Relaxed crystal structures

CuMg4O5 (I4/mmm), relaxed in r2SCAN:
{"group": "I4/mmm", "cell": {"a": 2.984, "c": 20.876}, "sites": [["Cu", "2a", 0, 0, 0], ["Mg", "4e", 0, 0, 0.1999], ["Mg", "4e", 0, 0, 0.4019], ["O", "2b", 0, 0, 0.5], ["O", "4e", 0, 0, 0.0997], ["O", "4e", 0, 0, 0.3004]]}

Cu2As2O7 (C2/m), relaxed in r2SCAN:
{"group": "C2/m", "cell": {"a": 7.231, "b": 8.247, "c": 4.89, "beta": 111.35}, "sites": [["Cu", "4g", 0, 0.3136, 0], ["As", "4i", 0.2061, 0, 0.4049], ["O", "2c", 0, 0, 0.5], ["O", "4i", 0.3982, 0, 0.7334], ["O", "8j", 0.2072, 0.1676, 0.2158]]}

Gd2CuO4 (I4/mmm), relaxed in r2SCAN:
{"group": "I4/mmm", "cell": {"a": 3.88, "c": 11.863}, "sites": [["Gd", "4e", 0, 0, 0.35], ["Cu", "2a", 0, 0, 0], ["O", "4c", 0, 0.5, 0], ["O", "4d", 0, 0.5, 0.25]]}

GdCu2O4 (C2/c), relaxed in r2SCAN:
{"group": "C2/c", "cell": {"a": 7.926, "b": 9.613, "c": 5.656, "beta": 133.74}, "sites": [["Gd", "4e", 0, 0.3754, 0.25], ["Cu", "4a", 0, 0, 0], ["Cu", "4c", 0.25, 0.25, 0], ["O", "8f", 0.1526, 0.178, 0.1901], ["O", "8f", 0.2145, 0.4244, 0.1019]]}

Cu2Ge3O8 (C2/m), relaxed in r2SCAN:
{"group": "C2/m", "cell": {"a": 9.783, "b": 5.63, "c": 4.956, "beta": 101.15}, "sites": [["Cu", "4i", 0.2806, 0, 0.9314], ["Ge", "2a", 0, 0, 0], ["Ge", "4h", 0, 0.2616, 0.5], ["O", "4i", 0.0962, 0, 0.3633], ["O", "4i", 0.3954, 0, 0.6084], ["O", "8j", 0.1169, 0.2269, 0.868]]}
